Relaxed structures from a DFT study of these cases:
- tetrakis(tert-butoxo)hafnium adsorbed on a full inhibitor layer of butylphosphonic acid (bound by BuPO3H2 + OH* → PC4H10O3* + H2O; 3.3 per nm²) on amorphous HfO2 with 6.7 OH per nm²
- the reaction [C4H10O3P]H* + Hf(OtBu)4 → [C4H10O3P]Hf(OtBu)3* + tBuOH (Hf(OtBu)4 = tetrakis(tert-butoxo)hafnium) at a full inhibitor layer of butylphosphonic acid (bound by BuPO3H2 + OH* → PC4H10O3* + H2O; 3.3 per nm²) on amorphous HfO2 with 6.7 OH per nm²
- the reaction O-H* + Hf(OtBu)4 → O-Hf(OtBu)3* + tBuOH (Hf(OtBu)4 = tetrakis(tert-butoxo)hafnium) at a full inhibitor layer of butylphosphonic acid (bound by BuPO3H2 + OH* → PC4H10O3* + H2O; 3.3 per nm²) on amorphous HfO2 with 6.7 OH per nm²
- tetrakis(tert-butoxo)hafnium adsorbed on a full inhibitor layer of butylphosphonic acid (bound by BuPO3H2 + OH* → PC4H10O3* + H2O; 3.3 per nm²), less one molecule per cell, on amorphous HfO2 with 6.7 OH per nm²
- the reaction [C4H9O3P]H* + Hf(OtBu)4 → [C4H9O3P]Hf(OtBu)3* + tBuOH (Hf(OtBu)4 = tetrakis(tert-butoxo)hafnium) at a full inhibitor layer of butylphosphonic acid (bound by BuPO3H2 + OH* → PC4H10O3* + H2O; 3.3 per nm²), less one molecule per cell, on amorphous HfO2 with 6.7 OH per nm²
- the reaction O-H* + Hf(OtBu)4 → O-Hf(OtBu)3* + tBuOH (Hf(OtBu)4 = tetrakis(tert-butoxo)hafnium) at a full inhibitor layer of butylphosphonic acid (bound by BuPO3H2 + OH* → PC4H10O3* + H2O; 3.3 per nm²), less one molecule per cell, on amorphous HfO2 with 6.7 OH per nm²

They can include metastable forms and reference structures, such as a clean host or a free molecule. Learned potentials proposed many of the starting structures, and made any amorphous part.

A slab (C28H77Hf29O73P3), relaxed in r2SCAN+rVV10 with the first 49 atoms held:
210
Lattice="11.0452 0 0 -0.3012 10.8186 0 0 0 35" pbc="T T F"
H 3.936 6.808 6
O 4.147 7.473 6.655
H 0.503 1.544 7.021
H 2.618 3.776 7.005
O 1.034 0.885 7.479
O 1.971 3.436 7.627
H 6.892 8.544 7.691
O 1.544 9.102 7.869
O 9.528 8.735 8.066
Hf 3.057 7.979 8.209
H 4.377 10.627 8.22
O 2.018 6.307 8.3
O 4.565 9.685 8.311
O 6.901 8.257 8.61
Hf -0.088 9.996 8.559
O 10.165 4.413 8.75
Hf 2.333 1.742 8.914
O 4.261 1.958 8.916
Hf 1.026 4.792 8.981
H 6.879 6.044 8.958
O 9.872 0.572 9.287
O 6.962 5.309 9.578
O 7.571 2.533 9.751
Hf 8.725 8.243 9.782
O 1.72 0.124 9.932
Hf 5.617 9.168 10.042
O 1.548 3.061 10.13
Hf 8.717 4.309 10.109
O 3.958 7.954 10.117
Hf 5.618 2.347 10.356
O 9.403 6.454 10.389
O 10.53 9.066 10.431
O 5.564 0.263 10.567
Hf 8.797 1.012 10.78
O 7.66 9.826 10.836
O 0.983 5.385 10.872
O 5.046 4.194 10.951
O 6.887 7.56 10.973
O 9.74 2.813 11.216
Hf 6.206 5.764 11.69
O 1.466 8.172 11.661
Hf 0.733 10.249 11.7
Hf -0.152 6.857 11.828
Hf 0.517 3.438 11.92
O 7.726 4.499 11.956
O 4.279 2.079 12.061
O 6.846 1.814 12.203
Hf 3.387 7.977 12.179
O 5.192 9.052 12.168
O 9.952 0.175 12.262
O 0.981 1.475 12.342
O 4.209 6.097 12.39
O 10.313 5.021 12.584
O 2.809 10.139 12.557
Hf 5.171 0.305 12.661
Hf 7.396 8.69 12.737
Hf 3.999 3.986 12.766
O 9.409 8.097 12.763
O 2.102 3.843 13.209
O 6.835 6.821 13.395
O 6.692 10.454 13.492
Hf 7.428 3.087 13.658
O 0.433 9.891 13.689
O 0.394 6.858 13.9
Hf 10.801 1.066 13.999
O 5.62 4.137 13.956
O 8.851 1.748 14.235
O 3.064 8.036 14.245
O -0.038 3.143 14.289
O 4.381 0.253 14.528
Hf 10.262 5.137 14.568
O 8.299 4.721 14.656
Hf 10.147 8.583 14.721
Hf 2.239 10.068 14.698
O 7.915 8.731 14.823
H 4.764 7.013 14.928
Hf 7.918 0.14 15.143
O 1.605 1.128 15.071
O 6.544 1.814 15.112
O 3.18 5.148 15.178
Hf 7.45 6.608 15.325
Hf 1.806 3.306 15.375
Hf 1.904 6.814 15.445
O 9.618 10.514 15.352
O 3.791 2.772 15.556
O 5.34 6.592 15.583
O 9.484 6.823 15.605
O 0.767 5.108 15.834
O 0.94 8.63 15.778
Hf 4.913 4.53 16.061
Hf 4.931 1.205 16.248
O 3.236 10.133 16.647
O 6.872 5.127 16.715
O 6.266 10.633 16.708
H 7.453 4.375 16.882
H 6.241 9.742 17.087
O 7.122 7.803 17.244
O 1.171 2.928 17.317
O 5.66 2.9 17.303
O 2.564 6.977 17.384
H 10.145 9.092 17.367
H 1.065 0.208 17.484
H 6.217 7.596 17.662
O 9.703 2.814 17.812
O 4.22 5.161 17.902
H 7.779 7.657 17.937
H 9.684 6.438 18.089
P 2.946 10.578 18.114
O 3.944 1.121 18.167
H 5.262 2.962 18.179
H 0.723 5.5 18.151
P 0.021 3.209 18.329
P 3.717 6.554 18.316
O 4.825 7.611 18.309
H 9.84 0.442 18.418
H 1.144 8.496 18.409
C 1.204 10.662 18.42
H 8.934 4.926 18.525
C 10.18 9.186 18.456
H 8.229 10.105 18.588
C 0.041 4.967 18.809
C 9.7 5.64 18.836
H 4.179 8.818 18.755
H 6.945 1.181 18.889
H 9.826 8.238 18.86
C 0.596 9.326 18.857
C 9.261 10.312 18.883
H 1.335 0.639 19.147
H 7.07 3.861 19.106
O 3.585 9.597 19.124
H 8.937 2.49 19.355
O 0.341 2.463 19.664
H 7.237 6.413 19.714
H 0.479 4.994 19.81
H 8.102 7.944 19.932
H 0.702 9.233 19.942
C 6.735 1.161 19.959
C 3.124 6.462 20.012
H 9.265 10.449 19.968
H 5.652 1.153 20.09
C 6.795 3.684 20.146
H 2.592 5.516 20.137
H 5.706 3.7 20.21
C 9.343 6.164 20.224
H 2.401 7.271 20.156
H 3.096 2.37 20.32
O 8.786 2.371 20.336
C 8.015 6.915 20.295
H 7.145 0.241 20.379
C 7.353 2.365 20.646
H 10.151 6.809 20.587
H 7.183 4.498 20.758
H 5.008 5.792 20.828
H 4.808 7.529 20.82
H 9.322 5.308 20.906
C 4.28 6.59 21.009
H 2.619 10.79 21.187
C 3.326 2.719 21.329
H 7.648 6.989 21.322
H 4.405 2.813 21.433
H 2.883 3.709 21.46
H 10.142 8.782 21.534
Hf 10.647 2.09 21.56
C 3.263 0.345 22.152
H 4.355 0.299 22.162
O 9.843 0.446 22.234
C 7.206 2.268 22.154
O 1.363 1.783 22.282
H 7.787 9.345 22.252
C 2.768 1.77 22.384
H 6.145 2.269 22.407
H 0.418 5.919 22.444
H 0.48 9.532 22.354
H 7.653 1.348 22.525
C 3.85 6.55 22.468
C 10.53 9.106 22.501
H 7.685 3.116 22.642
O 10.122 3.645 22.593
H 3.101 7.331 22.647
H 3.359 5.597 22.683
H 2.583 10.502 22.936
H 9.006 6.015 23.017
H 1.426 4.638 23.133
H 10.614 8.23 23.149
C 9.599 10.15 23.107
H 5.784 5.954 23.244
H 5.526 7.699 23.228
C 8.19 9.573 23.241
C 0.598 5.318 23.338
C 5.037 6.737 23.404
C 10.404 4.502 23.689
H 7.524 10.285 23.732
C 3.165 2.23 23.786
H 8.202 8.652 23.83
H 4.247 2.176 23.919
C 9.203 5.42 23.91
H 2.85 3.26 23.963
H 8.312 4.833 24.142
H 0.889 5.985 24.153
H 0.377 0.216 24.353
H 2.694 1.592 24.537
H 4.736 6.701 24.453
C 10.124 10.604 24.466
H 9.391 6.101 24.743
H 0.435 2.962 24.753
H 9.766 0.547 24.887
C 10.652 3.65 24.93
H 9.759 3.065 25.163
H 10.178 9.767 25.166
H 10.892 4.274 25.794

A slab (C24H67Hf29O72P3), relaxed in r2SCAN+rVV10 with the first 49 atoms held:
195
Lattice="11.0452 0 0 -0.3012 10.8186 0 0 0 35" pbc="T T F"
H 3.936 6.808 6
O 4.147 7.473 6.655
H 0.503 1.544 7.021
H 2.618 3.776 7.005
O 1.034 0.885 7.479
O 1.971 3.436 7.627
H 6.892 8.544 7.691
O 1.544 9.102 7.869
O 9.528 8.735 8.066
Hf 3.057 7.979 8.209
H 4.377 10.627 8.22
O 2.018 6.307 8.3
O 4.565 9.685 8.311
O 6.901 8.257 8.61
Hf -0.088 9.996 8.559
O 10.165 4.413 8.75
Hf 2.333 1.742 8.914
O 4.261 1.958 8.916
Hf 1.026 4.792 8.981
H 6.879 6.044 8.958
O 9.872 0.572 9.287
O 6.962 5.309 9.578
O 7.571 2.533 9.751
Hf 8.725 8.243 9.782
O 1.72 0.124 9.932
Hf 5.617 9.168 10.042
O 1.548 3.061 10.13
Hf 8.717 4.309 10.109
O 3.958 7.954 10.117
Hf 5.618 2.347 10.356
O 9.403 6.454 10.389
O 10.53 9.066 10.431
O 5.564 0.263 10.567
Hf 8.797 1.012 10.78
O 7.66 9.826 10.836
O 0.983 5.385 10.872
O 5.046 4.194 10.951
O 6.887 7.56 10.973
O 9.74 2.813 11.216
Hf 6.206 5.764 11.69
O 1.466 8.172 11.661
Hf 0.733 10.249 11.7
Hf -0.152 6.857 11.828
Hf 0.517 3.438 11.92
O 7.726 4.499 11.956
O 4.279 2.079 12.061
O 6.846 1.814 12.203
Hf 3.387 7.977 12.179
O 5.192 9.052 12.168
O 9.954 0.17 12.259
O 0.989 1.462 12.327
O 4.205 6.097 12.374
O 2.818 10.148 12.565
Hf 5.163 0.306 12.66
O 10.355 5.024 12.662
Hf 7.394 8.693 12.731
Hf 4.012 4.002 12.762
O 9.407 8.094 12.761
O 2.128 3.793 13.194
O 6.784 6.851 13.39
O 6.694 10.455 13.482
Hf 7.445 3.095 13.643
O 0.448 9.889 13.69
O 0.392 6.884 13.925
Hf 10.821 1.063 13.988
O 5.624 4.099 13.959
O 8.871 1.762 14.224
O 0.007 3.121 14.249
O 3.116 8.05 14.233
O 4.408 0.269 14.547
O 8.226 4.809 14.548
Hf 10.224 5.063 14.7
Hf 10.169 8.551 14.712
Hf 2.256 10.087 14.696
O 7.932 8.731 14.818
H 4.775 6.989 14.932
Hf 7.938 0.146 15.115
O 1.632 1.125 15.069
O 6.572 1.813 15.126
O 3.258 5.112 15.081
Hf 1.86 3.321 15.302
Hf 7.446 6.629 15.304
O 9.633 10.518 15.337
Hf 1.949 6.827 15.394
O 5.342 6.586 15.606
O 3.798 2.744 15.675
O 9.484 6.822 15.654
O 0.891 5.124 15.783
O 0.985 8.631 15.77
Hf 4.968 4.503 16.048
Hf 4.991 1.19 16.281
O 9.687 3.88 16.651
O 6.908 5.147 16.711
O 3.262 10.139 16.659
O 6.339 10.62 16.726
H 7.567 4.455 16.874
H 6.338 9.702 17.046
O 0.96 2.989 17.241
H 10.169 9.528 17.207
O 5.742 2.884 17.324
O 7.055 7.853 17.251
O 2.613 6.964 17.351
H 1.128 0.315 17.493
H 6.19 7.574 17.704
P 10.699 3.619 17.756
O 4.202 5.087 17.876
H 7.749 7.762 17.915
P 2.986 10.544 18.133
H 5.331 2.984 18.19
H 0.485 5.859 18.192
H 9.164 6.242 18.173
H 1.151 8.535 18.22
O 4.054 1.045 18.252
P 3.699 6.468 18.319
H 9.839 8.234 18.343
C 10.193 9.264 18.263
C 1.232 10.691 18.411
O 4.824 7.499 18.46
C -0.136 5.132 18.718
C 0.594 9.327 18.72
H 8.243 10.137 18.681
H 9.887 0.427 18.791
H 4.155 8.708 18.802
O 10.11 2.681 18.881
C 9.282 10.217 19.007
C 9.534 5.72 19.061
O 3.522 9.489 19.123
H 1.35 0.599 19.204
H 8.808 4.92 19.251
H 6.983 2.441 19.465
H 6.43 10.778 19.526
H 0.383 4.855 19.643
H 7.969 8.037 19.803
H 0.661 9.142 19.798
H 2.184 5.54 19.888
C 2.986 6.275 19.954
H 2.727 1.97 20.141
H 9.304 10.045 20.086
H 2.533 7.235 20.224
H 10.344 7.388 20.176
H 5.429 2.477 20.305
C 9.565 6.628 20.283
C 6.512 2.467 20.451
H 7.411 6.55 20.564
C 8.219 7.287 20.556
H 5.064 10.726 20.629
C 6.15 10.789 20.58
H 4.419 4.862 20.717
Hf 9.96 2.195 20.836
H 2.163 10.331 20.929
H 6.803 3.392 20.958
C 4.013 5.841 20.998
H 4.857 6.538 21
H 9.856 6.01 21.134
H 6.578 9.912 21.072
C 2.592 2.286 21.176
H 2.082 3.254 21.182
C 6.94 1.243 21.255
O 8.368 1.228 21.308
O 0.458 1.221 21.456
H 8.211 7.812 21.514
H 3.579 2.431 21.619
C 2.078 10.701 21.947
C 1.783 1.283 21.995
O 9.901 3.741 21.982
H 2.519 5.133 22.376
C 3.418 5.76 22.399
H 3.078 10.696 22.387
H 1.447 10.016 22.516
H 8.241 5.777 22.562
H 5.318 1.27 22.683
C 6.41 1.303 22.684
H 3.083 6.758 22.706
H 7.443 4.234 22.886
H 4.722 4.195 23.135
H 10.715 6.046 23.053
H 6.722 2.221 23.183
C 8.213 4.923 23.234
H 6.78 0.451 23.257
C 9.566 4.222 23.294
C 1.719 1.751 23.443
C 4.406 5.205 23.414
H 1.321 2.764 23.496
H 5.304 5.825 23.465
C 10.649 5.2 23.738
H 0.578 4.71 23.769
H 2.72 1.754 23.88
H 8.767 2.304 23.889
H 1.086 1.086 24.032
H 7.927 5.275 24.228
C 9.482 3.041 24.257
H 10.449 2.557 24.368
H 3.974 5.155 24.416
H 10.427 5.582 24.736
H 9.152 3.378 25.242
